Relaxed point defects in La2MgPtO6 (P21/c)

Each is one defect in a periodic cell, named by the atoms that it adds and removes. Nearby atoms may have rearranged, and its site needn't be the most stable one. Unless it was free, the lattice is the bulk crystal's, which may come from another functional.

One interstitial Pt atom (La16Mg8O48Pt9, charge +2), loosely relaxed in r2SCAN:
81
Lattice="-11.1775 0 0.0022 -5.5886 5.6421 -7.9158 -5.5886 -5.6421 -7.9158" pbc="T T T"
Mg -16.811 -0.024 -15.795
La -19.603 -0.181 -13.881
La -14.055 -0.201 -13.829
O -17.252 0.201 -13.802
O -11.706 0.191 -13.842
O -9.991 -1.567 -12.375
O -15.617 -1.595 -12.29
O -9.592 1.198 -12.217
O -15.126 1.179 -12.115
Mg -14.056 -2.798 -11.885
Pt -11.186 0.022 -11.901
Mg -13.894 2.803 -11.857
Pt -16.763 -0.023 -11.837
Mg -8.452 2.797 -11.793
O -12.822 -1.178 -11.624
O -18.355 -1.2 -11.518
O -12.328 1.601 -11.456
O -17.961 1.565 -11.362
La -11.104 -2.713 -10.569
O -14.495 -2.971 -9.884
O -8.773 -2.906 -9.907
La -16.857 -2.661 -9.939
O -16.239 -0.192 -9.899
O -10.701 -0.205 -9.937
La -13.89 0.209 -9.913
La -8.354 0.185 -9.856
O -14.414 2.684 -9.874
O -8.879 2.691 -9.855
La -11.23 3.073 -9.855
La -16.778 3.063 -9.73
O -12.573 -4.172 -8.371
O -6.867 -4.081 -8.349
O -12.653 -1.418 -8.304
O -7.086 -1.258 -8.338
O -12.381 1.588 -8.258
O -12.802 4.42 -8.293
O -7.214 4.435 -8.263
O -6.788 1.617 -8.199
Mg -5.636 -5.601 -7.885
Pt -14.061 -2.868 -7.91
Pt -11.18 -2.809 -7.912
Pt -8.301 -2.77 -7.913
Mg -16.725 -0.042 -7.942
Mg -11.138 0.034 -7.944
Pt -13.959 2.811 -7.922
Pt -8.399 2.835 -7.902
O -15.14 1.206 -7.569
O -15.574 4.024 -7.626
O -9.971 4.069 -7.568
O -15.269 -4.389 -7.501
O -9.718 -4.206 -7.507
O -15.5 -1.564 -7.472
O -9.781 -1.454 -7.459
O -9.56 1.233 -7.526
La -5.579 2.577 -6.097
La -11.128 2.573 -5.971
O -13.482 2.957 -5.969
O -7.942 2.967 -5.951
La -5.504 -2.988 -5.886
O -13.593 -2.739 -5.915
O -7.861 -2.66 -5.942
La -14.045 -0.203 -5.899
La -8.371 -0.142 -5.852
O -11.655 0.028 -5.924
O -5.995 0.05 -5.942
La -11.257 -2.937 -5.253
O -9.684 1.273 -4.326
O -4.117 1.345 -4.318
O -4.314 -1.517 -4.243
O -9.81 -1.471 -4.121
Pt -5.593 -0.006 -3.965
Mg -13.91 2.845 -4.031
Pt -11.181 0.008 -3.946
O -6.965 1.472 -3.797
O -12.462 1.516 -3.662
O -12.655 -1.347 -3.595
O -7.092 -1.266 -3.579
La -8.406 0.15 -2.05
O -10.778 -0.051 -1.97
O -5.12 -0.017 -1.986
La -2.725 0.204 -2.013

One interstitial Pt atom (La16Mg8O48Pt9, charge +1, atomic moments summing to 0.9 μB), loosely relaxed in r2SCAN:
81
Lattice="-11.1775 0 0.0022 -5.5886 5.6421 -7.9158 -5.5886 -5.6421 -7.9158" pbc="T T T"
Mg -16.769 0.017 -15.803
La -19.576 -0.183 -13.882
La -14.049 -0.214 -13.832
O -17.225 0.232 -13.819
O -11.681 0.158 -13.84
O -9.981 -1.576 -12.357
O -15.625 -1.592 -12.281
O -9.587 1.182 -12.209
O -15.144 1.206 -12.141
Mg -14.054 -2.8 -11.879
Pt -11.184 0.006 -11.893
Mg -13.895 2.803 -11.861
Pt -16.766 -0.002 -11.85
Mg -8.46 2.807 -11.795
O -12.805 -1.203 -11.598
O -18.363 -1.178 -11.532
O -12.325 1.595 -11.458
O -17.968 1.58 -11.384
La -11.082 -2.738 -10.543
O -14.515 -2.946 -9.891
O -8.721 -2.885 -9.91
La -16.864 -2.609 -9.934
O -16.271 -0.155 -9.901
O -10.723 -0.229 -9.923
La -13.9 0.219 -9.907
La -8.377 0.186 -9.857
O -14.404 2.707 -9.873
O -8.884 2.688 -9.859
La -11.239 3.089 -9.849
La -16.777 3.057 -9.744
O -12.61 -4.16 -8.389
O -6.766 -4.032 -8.33
O -7.161 -1.18 -8.28
O -12.799 4.437 -8.277
O -12.938 -1.159 -8.177
O -12.345 1.633 -8.243
O -6.778 1.638 -8.201
O -7.212 4.428 -8.247
Mg -5.614 -5.615 -7.888
Pt -14.089 -2.846 -7.916
Pt -11.182 -2.82 -7.913
Pt -8.274 -2.794 -7.909
Mg -16.746 -0.024 -7.936
Mg -11.18 -0.014 -7.938
Pt -13.953 2.822 -7.919
Pt -8.408 2.823 -7.905
O -9.421 -4.482 -7.651
O -15.15 1.217 -7.577
O -15.582 4.008 -7.624
O -10.016 4.01 -7.582
O -15.202 -4.457 -7.54
O -15.594 -1.606 -7.494
O -9.561 1.207 -7.549
O -9.754 -1.482 -7.435
La -5.582 2.592 -6.08
La -11.121 2.552 -5.975
O -7.957 2.937 -5.951
O -13.475 2.959 -5.966
La -5.498 -3.034 -5.891
O -13.638 -2.752 -5.916
O -7.847 -2.693 -5.933
La -14.051 -0.227 -5.942
La -8.366 -0.16 -5.873
O -11.646 0.024 -5.911
O -5.995 0.081 -5.944
La -11.276 -2.898 -5.282
O -4.338 -1.535 -4.262
O -9.668 1.26 -4.325
O -4.108 1.341 -4.311
O -9.818 -1.478 -4.125
Pt -5.593 -0.006 -3.972
Mg -13.9 2.839 -4.031
Pt -11.178 0.01 -3.937
O -6.953 1.482 -3.782
O -12.664 -1.338 -3.598
O -7.103 -1.257 -3.584
O -12.433 1.539 -3.649
O -10.777 -0.078 -1.965
O -5.125 -0.022 -1.998
La -8.408 0.161 -2.037
La -2.718 0.234 -1.967

O in place of one La atom (La15Mg8O49Pt8, charge +1, atomic moments summing to 1.8 μB), loosely relaxed in r2SCAN:
80
Lattice="-11.1775 0 0.0022 -5.5886 5.6421 -7.9158 -5.5886 -5.6421 -7.9158" pbc="T T T"
Mg -11.189 0.005 -15.802
La -19.583 -0.25 -13.844
La -14.083 -0.171 -13.848
O -17.192 0.121 -13.845
O -11.688 0.068 -13.768
O -9.589 1.146 -12.264
O -15.27 1.242 -12.271
O -15.627 -1.593 -12.207
O -10.095 -1.67 -12.13
Pt -16.794 0.029 -11.884
Mg -14.042 -2.854 -11.822
Pt -11.184 0.024 -11.785
Mg -13.958 2.701 -11.794
O -18.408 -1.153 -11.608
O -17.963 1.651 -11.598
O -12.193 1.743 -11.615
O -12.788 -1.149 -11.122
O -14.568 -3.179 -9.913
O -8.688 -2.938 -9.891
La -11.038 -2.756 -9.901
La -16.846 -2.539 -9.895
O -13.412 -0.567 -9.905
O -10.584 -0.085 -9.891
O -16.604 -0.021 -9.945
La -8.258 0.273 -9.867
O -8.822 2.725 -9.853
La -16.758 2.995 -9.896
La -11.239 3.038 -9.871
O -14.386 2.957 -9.846
O -12.866 -1.228 -8.686
O -12.394 -3.998 -8.307
O -6.754 -3.98 -8.22
O -7.24 -1.178 -8.187
O -6.767 1.69 -8.205
O -12.803 4.457 -8.219
O -7.224 4.464 -8.227
O -12.265 1.762 -8.117
Pt -14.029 -2.826 -8.022
Mg -11.17 0.064 -7.997
Mg -11.191 -5.629 -7.928
Pt -8.38 -2.822 -7.905
Mg -16.702 0.032 -7.943
Pt -13.96 2.835 -7.914
Pt -8.385 2.858 -7.875
O -9.551 -4.44 -7.628
O -15.626 -1.656 -7.638
O -10.038 -1.66 -7.603
O -15.562 4.034 -7.573
O -9.995 4.027 -7.55
O -15.131 -4.414 -7.484
O -9.519 1.207 -7.528
O -15.19 1.307 -7.508
O -13.532 -2.603 -6.043
La -14.075 -0.179 -5.964
O -11.675 0.01 -5.981
La -5.563 2.612 -5.954
O -13.541 2.914 -5.952
La -11.151 -2.999 -5.919
La -5.57 -3.047 -5.931
O -7.994 -2.764 -5.931
La -8.406 -0.281 -5.933
O -6.012 0.116 -5.931
La -11.119 2.558 -5.947
O -7.935 3.03 -5.881
O -9.589 1.149 -4.372
O -10.008 -1.634 -4.281
O -4.42 -1.595 -4.316
O -3.971 1.187 -4.274
Mg -2.816 -2.801 -3.987
Pt -11.191 -0.03 -3.991
Pt -5.583 0.017 -3.966
Mg -13.957 2.819 -3.977
O -7.187 -1.163 -3.659
O -12.327 1.61 -3.661
O -12.787 -1.199 -3.63
O -6.735 1.666 -3.638
O -10.791 -0.139 -2.007
O -5.122 -0.073 -2.001
La -8.396 0.114 -2.001
La -2.694 0.189 -1.983

O in place of one La atom (La15Mg8O49Pt8, charge -1, atomic moments summing to 1.8 μB), loosely relaxed in r2SCAN:
80
Lattice="-11.1775 0 0.0022 -5.5886 5.6421 -7.9158 -5.5886 -5.6421 -7.9158" pbc="T T T"
La -19.632 -0.226 -13.872
O -11.608 0.097 -13.851
La -14.005 -0.232 -13.798
O -17.272 0.086 -13.818
O -15.264 1.295 -12.437
O -15.571 -1.597 -12.28
O -9.94 -1.573 -12.201
O -9.575 1.19 -12.215
Mg -13.973 -2.809 -11.854
Pt -16.721 0.028 -11.899
Pt -11.173 0.01 -11.885
Mg -19.537 -2.819 -11.842
Mg -13.984 2.719 -11.823
O -12.63 -1.303 -11.687
O -12.259 1.68 -11.68
O -17.924 1.61 -11.482
O -18.265 -1.218 -11.412
O -16.073 0.022 -9.959
O -14.398 -3.023 -9.871
O -8.893 -2.939 -9.889
La -16.765 -2.681 -9.883
La -11.299 -2.539 -9.892
O -14.721 -0.077 -9.897
O -10.718 -0.05 -9.925
La -8.359 0.224 -9.891
O -8.895 2.711 -9.891
La -11.307 2.938 -9.884
O -14.421 2.981 -9.859
La -16.772 3.082 -9.875
O -6.786 1.585 -8.36
O -12.361 -4.045 -8.263
O -6.789 -4.026 -8.303
O -7.133 -1.212 -8.346
O -7.209 4.43 -8.292
O -12.686 -1.351 -8.157
O -12.797 4.445 -8.211
O -12.287 1.745 -8.089
Mg -11.242 0.034 -7.963
Mg -5.598 -5.639 -7.916
Pt -13.955 -2.842 -7.92
Pt -8.364 -2.808 -7.944
Mg -16.72 0.021 -7.859
Pt -13.982 2.839 -7.883
Pt -8.376 2.807 -7.937
Mg -11.157 5.623 -7.91
O -15.159 -4.417 -7.566
O -9.54 -4.42 -7.571
O -15.573 -1.651 -7.573
O -9.936 -1.585 -7.594
O -9.541 1.189 -7.581
O -15.59 4.029 -7.544
O -9.935 4.029 -7.508
O -15.249 1.324 -7.394
La -11.13 -2.99 -5.998
O -13.527 -2.756 -5.952
O -7.913 -2.673 -5.976
La -14.029 -0.199 -6.02
La -11.13 2.578 -5.96
O -7.911 2.878 -5.969
La -5.553 -3.028 -5.92
La -8.445 -0.23 -5.923
O -11.638 0.07 -5.914
O -6.066 0.107 -5.918
La -5.533 2.62 -5.872
O -13.513 2.938 -5.903
O -4.376 -1.599 -4.372
O -9.997 -1.599 -4.324
O -9.59 1.206 -4.319
O -3.967 1.174 -4.297
Mg -13.961 -2.813 -3.953
Pt -11.174 0 -3.95
Pt -5.576 -0.026 -3.96
O -12.758 -1.202 -3.572
O -7.176 -1.22 -3.647
O -12.342 1.612 -3.572
O -6.763 1.572 -3.574
O -5.14 -0.212 -1.988
O -10.701 -0.055 -1.985
La -8.302 0.132 -1.993
La -2.787 0.206 -1.989

O in place of one La atom (La15Mg8O49Pt8, charge -3), loosely relaxed in r2SCAN:
80
Lattice="-11.1775 0 0.0022 -5.5886 5.6421 -7.9158 -5.5886 -5.6421 -7.9158" pbc="T T T"
O -17.278 0.078 -13.894
O -11.61 0.096 -13.864
La -13.997 -0.286 -13.819
La -19.618 -0.239 -13.814
O -15.305 1.191 -12.609
O -15.628 -1.641 -12.216
O -9.995 -1.628 -12.185
O -9.545 1.206 -12.226
Mg -14.001 2.618 -11.951
Pt -16.809 0 -11.929
Pt -11.154 0.02 -11.897
Mg -13.975 -2.8 -11.84
Mg -8.381 -2.841 -11.81
O -12.673 -1.289 -11.7
O -12.208 1.726 -11.72
O -17.945 1.636 -11.579
O -18.409 -1.183 -11.516
O -14.759 1.849 -10.287
O -14.384 -3.034 -9.882
O -8.919 -2.92 -9.875
La -16.727 -2.486 -9.875
La -11.355 -2.417 -9.91
O -16.612 -0.119 -9.925
O -10.676 0.004 -9.916
La -8.254 0.224 -9.865
O -8.85 2.708 -9.884
La -11.28 2.92 -9.896
La -16.788 2.993 -9.905
O -14.248 3.092 -9.684
O -12.328 -4.014 -8.292
O -6.748 -3.997 -8.305
O -6.779 1.647 -8.261
O -7.215 -1.206 -8.199
O -7.241 4.45 -8.24
O -12.817 4.487 -8.181
O -12.699 -1.285 -8.14
O -12.24 1.782 -8.046
Pt -13.946 -2.84 -7.914
Pt -8.379 -2.839 -7.934
Mg -11.226 0.038 -7.944
Mg -16.661 0.06 -7.946
Pt -8.397 2.81 -7.91
Mg -16.755 5.629 -7.924
Mg -11.156 5.608 -7.928
Pt -13.933 2.862 -7.758
O -15.14 -4.452 -7.564
O -9.509 -4.5 -7.64
O -15.557 -1.635 -7.578
O -9.962 -1.622 -7.579
O -9.518 1.161 -7.557
O -9.989 3.985 -7.517
O -15.572 4.013 -7.444
O -15.196 1.324 -7.337
La -5.529 -3.057 -5.959
La -11.154 -3.042 -6.038
O -7.909 -2.737 -5.977
La -14.001 -0.222 -6.007
O -13.53 -2.731 -5.945
La -8.417 -0.282 -5.918
O -11.613 0.093 -5.885
O -6.05 0.113 -5.926
La -11.105 2.553 -5.907
O -7.969 2.856 -5.943
La -5.57 2.597 -5.842
O -13.476 2.888 -5.817
O -4.389 -1.618 -4.382
O -10.014 -1.662 -4.316
O -9.54 1.15 -4.279
O -3.944 1.13 -4.263
Mg -2.796 -2.808 -3.957
Pt -5.578 -0.045 -3.959
Pt -11.156 -0.025 -3.917
O -7.216 -1.214 -3.662
O -12.776 -1.193 -3.568
O -6.742 1.574 -3.573
O -12.301 1.617 -3.516
O -5.132 -0.274 -1.996
O -10.667 -0.191 -1.962
La -8.287 0.208 -1.995
La -2.763 0.244 -1.966

O in place of one La atom (La15Mg8O49Pt8, charge -2, atomic moments summing to 0.9 μB), loosely relaxed in r2SCAN:
80
Lattice="-11.1775 0 0.0022 -5.5886 5.6421 -7.9158 -5.5886 -5.6421 -7.9158" pbc="T T T"
La -19.64 -0.219 -13.871
O -11.607 0.085 -13.865
La -13.989 -0.241 -13.762
O -17.275 0.087 -13.816
O -15.263 1.298 -12.437
O -15.578 -1.599 -12.271
O -9.921 -1.568 -12.211
O -9.549 1.216 -12.224
Pt -16.722 0.031 -11.898
Pt -11.153 0.012 -11.901
Mg -13.97 -2.809 -11.85
Mg -8.362 -2.818 -11.84
Mg -13.984 2.722 -11.829
O -12.617 -1.347 -11.722
O -12.264 1.681 -11.697
O -17.917 1.616 -11.479
O -18.262 -1.22 -11.407
O -16.08 0.025 -9.959
O -14.404 -3.049 -9.878
O -8.923 -2.933 -9.888
La -16.748 -2.682 -9.871
La -11.364 -2.476 -9.898
O -14.725 -0.073 -9.883
O -10.708 -0.032 -9.923
La -8.363 0.223 -9.904
O -8.898 2.716 -9.899
La -11.314 2.922 -9.899
O -14.428 2.972 -9.86
La -16.77 3.08 -9.872
O -7.135 -1.209 -8.351
O -6.794 1.58 -8.367
O -12.36 -4.053 -8.258
O -6.789 -4.032 -8.314
O -7.209 4.426 -8.299
O -12.793 4.441 -8.215
O -12.663 -1.346 -8.121
O -12.285 1.749 -8.092
Mg -11.245 0.034 -7.961
Pt -13.96 -2.857 -7.907
Pt -8.363 -2.808 -7.947
Mg -5.548 0.024 -7.855
Pt -13.985 2.838 -7.878
Pt -8.382 2.806 -7.943
Mg -11.152 5.62 -7.91
O -15.179 -4.445 -7.564
O -9.53 -4.428 -7.563
O -15.581 -1.654 -7.571
O -9.921 -1.573 -7.587
O -9.547 1.192 -7.579
O -15.598 4.018 -7.537
O -9.933 4.031 -7.503
O -15.257 1.325 -7.389
La -11.13 -2.983 -6.023
O -7.899 -2.671 -5.979
La -14.019 -0.208 -6.05
La -11.13 2.588 -5.96
O -7.927 2.869 -5.975
La -5.544 -3.043 -5.92
O -13.513 -2.747 -5.938
La -8.444 -0.231 -5.925
O -11.629 0.096 -5.909
O -6.076 0.119 -5.914
O -13.504 2.938 -5.901
La -5.547 2.635 -5.844
O -4.366 -1.592 -4.393
O -9.997 -1.592 -4.336
O -9.589 1.21 -4.321
O -3.961 1.168 -4.3
Mg -13.955 -2.804 -3.952
Pt -5.572 -0.031 -3.96
Pt -11.174 0.005 -3.946
O -12.758 -1.195 -3.563
O -7.174 -1.224 -3.643
O -12.343 1.616 -3.554
O -6.771 1.551 -3.566
O -5.133 -0.237 -1.989
O -10.701 -0.07 -1.981
La -8.298 0.136 -1.985
La -2.795 0.221 -1.986
Mg -0.014 -0.005 -0.006

O in place of one Mg atom (La16Mg7O49Pt8, charge +2), loosely relaxed in r2SCAN:
80
Lattice="-11.1775 0 0.0022 -5.5886 5.6421 -7.9158 -5.5886 -5.6421 -7.9158" pbc="T T T"
O -11.161 0.015 -15.8
La -14.073 -0.252 -13.859
La -19.593 -0.293 -13.849
O -17.215 0.123 -13.846
O -11.734 0.125 -13.787
O -15.61 -1.614 -12.21
O -10.014 -1.634 -12.224
O -9.537 1.144 -12.239
O -15.141 1.174 -12.226
Pt -16.765 0.023 -11.876
Pt -11.153 -0.01 -11.893
O -18.377 -1.165 -11.549
O -12.768 -1.187 -11.537
O -12.322 1.609 -11.53
O -17.896 1.659 -11.516
O -14.401 -2.9 -9.878
O -8.849 -2.884 -9.881
La -11.223 -2.592 -9.904
La -16.787 -2.544 -9.934
O -16.316 -0.104 -9.912
O -10.75 -0.084 -9.931
La -13.936 0.23 -9.919
La -8.319 0.231 -9.914
O -14.42 2.703 -9.874
O -8.859 2.662 -9.871
La -11.221 3.045 -9.918
La -16.819 3.111 -9.824
O -7.359 4.385 -8.356
O -12.356 -3.992 -8.283
O -6.794 -3.838 -8.336
O -12.792 -1.198 -8.263
O -7.244 -1.172 -8.252
O -12.812 4.421 -8.259
O -12.359 1.622 -8.245
O -6.779 1.633 -8.242
Pt -13.957 -2.798 -7.93
Pt -8.397 -2.796 -7.909
Mg -16.764 0 -7.914
Mg -11.177 -0.002 -7.915
Pt -13.953 2.797 -7.919
Pt -8.4 2.79 -7.901
O -9.538 -4.423 -7.568
O -15.575 -1.636 -7.589
O -9.996 -1.628 -7.589
O -15.106 1.172 -7.577
O -9.565 1.19 -7.567
O -14.988 -4.39 -7.462
O -15.558 3.835 -7.49
O -9.997 3.992 -7.547
La -5.537 -3.105 -6.003
O -13.495 -2.661 -5.96
O -7.931 -2.699 -5.955
O -7.954 2.896 -5.952
La -11.133 -3.042 -5.91
La -14.034 -0.229 -5.909
La -8.416 -0.226 -5.915
O -11.607 0.08 -5.902
O -6.035 0.102 -5.918
La -5.568 2.541 -5.897
La -11.124 2.582 -5.925
O -13.499 2.883 -5.946
O -4.457 -1.66 -4.314
O -10.025 -1.609 -4.303
O -9.58 1.185 -4.292
O -3.977 1.167 -4.283
Mg -13.97 -2.82 -3.956
Mg -8.382 -2.821 -3.957
Pt -5.585 -0.022 -3.951
Mg -13.97 2.818 -3.955
Mg -8.381 2.82 -3.956
Pt -11.195 0.009 -3.938
O -7.208 -1.176 -3.602
O -12.812 -1.146 -3.59
O -12.335 1.631 -3.606
O -6.743 1.612 -3.62
O -10.624 -0.125 -2.04
O -5.13 -0.122 -1.984
La -8.288 0.244 -1.968
La -2.747 0.289 -1.978
Mg -5.587 0 -0.001

O in place of one Mg atom (La16Mg7O49Pt8, charge -2), loosely relaxed in r2SCAN:
80
Lattice="-11.1775 0 0.0022 -5.5886 5.6421 -7.9158 -5.5886 -5.6421 -7.9158" pbc="T T T"
O -11.97 0.532 -14.642
La -19.668 -0.28 -13.957
La -14.034 -0.323 -13.917
O -17.235 0.093 -13.867
O -11.543 -0.523 -13.694
O -9.572 1.143 -12.318
O -15.115 1.153 -12.278
O -15.595 -1.65 -12.248
O -9.997 -1.684 -12.146
Pt -16.748 -0.005 -11.9
Mg -19.55 2.807 -11.887
Pt -11.148 -0.065 -11.818
O -18.356 -1.185 -11.559
O -12.332 1.579 -11.555
O -17.879 1.643 -11.509
O -12.749 -1.236 -11.421
La -16.73 -2.615 -9.956
La -11.215 3.067 -9.951
O -14.369 -2.956 -9.894
O -8.858 -2.827 -9.894
La -11.221 -2.592 -9.878
O -16.288 -0.148 -9.932
O -10.642 -0.022 -9.875
La -8.285 0.215 -9.942
La -13.919 0.265 -9.916
O -8.871 2.622 -9.914
O -14.425 2.736 -9.914
La -16.83 3.23 -9.783
O -6.792 -3.735 -8.406
O -12.305 -3.991 -8.25
O -12.799 -1.126 -8.333
O -6.757 1.64 -8.273
O -12.286 1.657 -8.329
O -7.338 4.338 -8.33
O -12.812 4.456 -8.279
O -7.272 -1.093 -8.227
Pt -13.937 2.79 -7.95
Pt -13.901 -2.793 -7.93
Pt -8.412 -2.727 -7.929
Mg -16.755 0.007 -7.946
Mg -11.176 -0.001 -7.92
Pt -8.429 2.742 -7.937
O -15.002 -4.405 -7.59
O -9.493 -4.441 -7.597
O -15.543 -1.62 -7.627
O -15.102 1.17 -7.611
O -15.529 3.922 -7.617
O -10.026 3.955 -7.582
O -10.097 -1.66 -7.515
O -9.567 1.121 -7.486
La -5.501 -3.056 -6.086
O -13.473 -2.671 -5.955
O -7.907 -2.624 -5.96
O -11.709 0.128 -5.971
La -11.141 2.55 -5.961
La -5.513 2.574 -5.977
O -7.934 2.835 -5.965
O -13.52 2.887 -5.968
La -11.106 -3.077 -5.908
La -14.034 -0.235 -5.919
La -8.398 -0.213 -5.913
O -6.011 0.103 -5.935
O -4.43 -1.656 -4.342
O -10.01 -1.61 -4.307
O -9.583 1.195 -4.299
O -3.964 1.179 -4.331
Mg -8.364 -2.823 -3.988
Pt -11.199 0.008 -4
Pt -5.561 -0.01 -3.951
Mg -13.96 2.816 -3.96
Mg -8.348 2.793 -3.965
O -12.335 1.648 -3.653
O -12.816 -1.16 -3.606
O -7.191 -1.169 -3.563
O -6.729 1.604 -3.598
O -10.795 -0.024 -2.059
O -5.03 -0.111 -1.999
La -8.457 0.207 -1.92
La -2.582 0.328 -1.893
Mg -5.569 -0.001 -0.035

O in place of one Mg atom (La16Mg7O49Pt8, charge -4), loosely relaxed in r2SCAN:
80
Lattice="-11.1775 0 0.0022 -5.5886 5.6421 -7.9158 -5.5886 -5.6421 -7.9158" pbc="T T T"
Mg -16.721 -0.03 -15.72
La -19.773 -0.297 -13.891
La -13.823 -0.228 -13.895
O -17.31 0.141 -13.826
O -11.492 0.034 -13.747
O -15.544 -1.561 -12.381
O -15.119 1.118 -12.214
O -9.515 1.166 -12.165
O -10.035 -1.673 -12.144
Mg -13.998 -2.803 -11.888
Pt -16.784 -0.032 -11.877
Mg -8.341 -2.816 -11.811
Pt -11.141 -0.011 -11.801
Mg -19.479 2.806 -11.828
Mg -14.039 2.839 -11.839
O -18.505 -1.086 -11.69
O -12.771 -1.174 -11.499
O -12.327 1.619 -11.536
O -17.862 1.649 -11.415
O -14.253 -2.935 -9.893
La -11.205 -2.492 -9.859
O -16.391 -0.369 -9.916
La -14.107 0.206 -9.944
La -8.199 0.26 -9.913
O -14.492 2.679 -9.892
La -11.218 2.963 -9.873
O -8.81 -2.966 -9.828
O -10.612 -0.077 -9.844
O -8.844 2.702 -9.837
La -16.661 -3.376 -9.677
La -16.89 3.684 -9.62
O -12.854 -1.101 -8.333
O -12.367 1.623 -8.332
O -12.245 -3.943 -8.182
O -6.729 1.671 -8.164
O -7.439 -1.016 -8.066
O -7.447 4.333 -8.082
O -12.8 4.378 -8.106
Mg -16.788 -0.093 -7.967
Pt -13.903 -2.785 -7.902
Mg -11.221 -0.014 -7.909
Pt -14.002 2.753 -7.928
O -6.674 -3.558 -7.755
Pt -8.441 -2.745 -7.815
Pt -8.455 2.712 -7.834
O -15.038 -4.399 -7.634
O -10.246 -1.785 -7.642
O -15.154 1.126 -7.638
O -10.078 3.914 -7.621
O -9.47 -4.508 -7.536
O -15.531 -1.654 -7.515
O -9.613 1.048 -7.503
O -15.577 3.923 -7.543
O -11.846 0.158 -6.01
La -11.154 -3.113 -5.879
La -5.511 -3.131 -5.877
O -13.539 -2.7 -5.918
O -7.98 -2.65 -5.862
La -14.103 -0.251 -5.922
La -8.365 -0.192 -5.921
O -5.906 0.07 -5.906
La -11.23 2.635 -5.941
La -5.52 2.559 -5.943
O -13.654 2.841 -5.941
O -7.873 2.871 -5.909
O -9.974 -1.566 -4.557
O -9.634 1.33 -4.57
O -4.375 -1.628 -4.174
O -3.983 1.177 -4.242
Pt -11.105 0.038 -4.148
Pt -5.584 -0.026 -3.925
O -12.257 1.703 -3.792
O -12.731 -1.173 -3.714
O -7.162 -1.244 -3.6
O -6.733 1.615 -3.648
O -10.021 -0.068 -2.479
La -2.915 0.14 -2.013
O -5.366 -0.147 -1.914
La -7.982 0.261 -1.854
O -12.091 0.294 -1.47

O in place of one Mg atom (La16Mg7O49Pt8, charge -3, atomic moments summing to 0.9 μB), loosely relaxed in r2SCAN:
80
Lattice="-11.1775 0 0.0022 -5.5886 5.6421 -7.9158 -5.5886 -5.6421 -7.9158" pbc="T T T"
Mg -16.742 -0.038 -15.749
La -19.768 -0.3 -13.898
La -13.85 -0.216 -13.886
O -11.507 -0.009 -13.752
O -17.321 0.084 -13.813
O -15.574 -1.598 -12.295
O -15.136 1.128 -12.225
O -9.529 1.167 -12.184
O -10.018 -1.669 -12.129
Pt -16.783 -0.032 -11.856
Mg -8.352 -2.832 -11.832
Pt -11.146 -0.016 -11.806
Mg -19.501 2.824 -11.833
O -18.438 -1.163 -11.577
O -12.333 1.614 -11.555
O -12.768 -1.194 -11.491
O -17.882 1.643 -11.421
O -14.393 -2.942 -9.882
O -16.366 -0.32 -9.892
La -14.052 0.229 -9.95
La -8.228 0.263 -9.902
O -14.488 2.662 -9.892
La -11.207 2.999 -9.913
O -8.815 -2.955 -9.824
La -11.195 -2.486 -9.835
O -10.622 -0.065 -9.849
O -8.842 2.72 -9.849
La -16.78 -2.953 -9.703
La -16.866 3.502 -9.614
O -12.863 -1.106 -8.352
O -12.347 1.649 -8.365
O -12.28 -3.94 -8.197
O -6.76 1.658 -8.176
O -12.81 4.4 -8.164
O -7.316 -1.147 -8.146
O -7.429 4.393 -8.126
O -6.893 -3.871 -7.914
Pt -13.933 -2.782 -7.902
Mg -16.779 -0.035 -7.934
Mg -11.236 0.023 -7.909
Pt -13.986 2.757 -7.928
Pt -8.453 2.754 -7.853
Pt -8.482 -2.768 -7.814
O -15.043 -4.388 -7.565
O -15.611 -1.694 -7.55
O -10.223 -1.693 -7.594
O -15.14 1.134 -7.618
O -10.061 3.943 -7.576
O -9.554 -4.475 -7.506
O -9.566 1.074 -7.549
O -15.578 3.896 -7.533
La -5.531 -3.22 -5.956
La -8.375 -0.221 -5.969
O -11.88 0.244 -6.015
La -11.161 -3.138 -5.899
O -13.517 -2.666 -5.925
O -7.933 -2.708 -5.883
La -14.124 -0.254 -5.913
O -5.951 0.129 -5.898
La -11.21 2.645 -5.922
La -5.545 2.599 -5.898
O -13.617 2.869 -5.937
O -7.896 2.912 -5.916
O -9.967 -1.573 -4.638
O -9.609 1.276 -4.572
O -4.433 -1.66 -4.265
Pt -11.116 0.009 -4.167
O -3.957 1.162 -4.225
Mg -8.414 2.825 -3.961
Mg -8.445 -2.791 -3.936
Pt -5.575 -0.018 -3.917
O -12.271 1.65 -3.674
O -7.181 -1.21 -3.578
O -12.749 -1.148 -3.619
O -6.722 1.631 -3.582
O -10.084 -0.257 -2.521
O -5.22 -0.141 -1.929
La -8.063 0.288 -1.873
La -2.747 0.25 -1.928
O -11.616 0.31 -1.377
